Relaxed surfaces of AgNi2Ba2 (P-3m1)

Miller indices refer to the conventional cell with roughly a = 4.5 Å, c = 8.9 Å. A slab's termination, or an adsorbate's site, needn't be the most stable one. Unless it was free, the lattice is the bulk crystal's, which may come from another functional.

A (0001) slab (2 Ag, 4 Ba and 4 Ni atoms), relaxed in r2SCAN:
10
Lattice="4.4265 0 0 -2.2132 3.8335 0 0 0 29.917" pbc="T T F"
Ba 2.213 1.278 7.916
Ni 0 2.556 10.05
Ag 0 0 10.34
Ni 2.213 1.278 10.613
Ba 0 2.556 12.807
Ba 2.213 1.278 17.11
Ni 0 2.556 19.304
Ag 0 0 19.577
Ni 2.213 1.278 19.867
Ba 0 2.556 22.001
